Relaxed structures: Fddd TiSi2(111) on P-6m2 NbN(10-11)

2 cells of TiSi2(111) on 4 of NbN(10-11), with [01-1] along [1-210]; the film is strained by +1.9% and −1.1% in the plane and +0.2% along its normal. The learned potential PET-MAD placed the film on the substrate, for up to three pairs of terminations. DFT then relaxed up to 6 Å on each side of the interface, with the rest of the substrate held and the rest of the film rigid, and the same atoms of each slab alone.

The strained slab of Fddd TiSi2(111) alone (32 Si and 16 Ti atoms), relaxed in r2SCAN+rVV10:
48
Lattice="-5.8961 0 0 0 -7.6866 0 0 0 26.88" pbc="T T F"
Si -1.86 -5.916 6.471
Si -4.808 -2.073 6.471
Si -4.175 -6.044 7.082
Si -1.226 -2.201 7.082
Ti -0.167 -7.588 7.403
Ti -3.115 -3.744 7.403
Ti -0.093 -4.452 8.206
Ti -3.041 -0.609 8.206
Si -2.063 -5.981 8.809
Si -5.011 -2.137 8.809
Si -4.996 -6.73 9.541
Si -2.047 -2.887 9.541
Si -3.98 -4.478 9.847
Si -1.032 -0.635 9.847
Si -0.962 -5.201 10.818
Si -3.91 -1.358 10.818
Ti -2.987 -6.715 11.109
Ti -0.039 -2.872 11.109
Ti -5.868 -7.48 12.043
Ti -2.92 -3.636 12.043
Si -4.912 -5.158 12.366
Si -1.964 -1.314 12.366
Si -1.938 -5.92 13.29
Si -4.886 -2.077 13.29
Si -3.863 -7.49 13.593
Si -0.915 -3.647 13.593
Si -3.837 -4.408 14.511
Si -0.889 -0.565 14.511
Ti -5.83 -5.927 14.84
Ti -2.882 -2.084 14.84
Ti -2.817 -6.677 15.742
Ti -5.765 -2.833 15.742
Si -1.921 -4.344 16.053
Si -4.869 -0.5 16.053
Si -4.773 -5.094 17.02
Si -1.825 -1.25 17.02
Si -0.798 -6.66 17.315
Si -3.746 -2.817 17.315
Si -3.694 -7.441 18.02
Si -0.746 -3.597 18.02
Ti -2.765 -5.08 18.651
Ti -5.713 -1.236 18.651
Ti -5.631 -5.798 19.447
Ti -2.683 -1.954 19.447
Si -1.615 -7.354 19.797
Si -4.563 -3.511 19.797
Si -3.941 -7.486 20.345
Si -0.993 -3.643 20.345
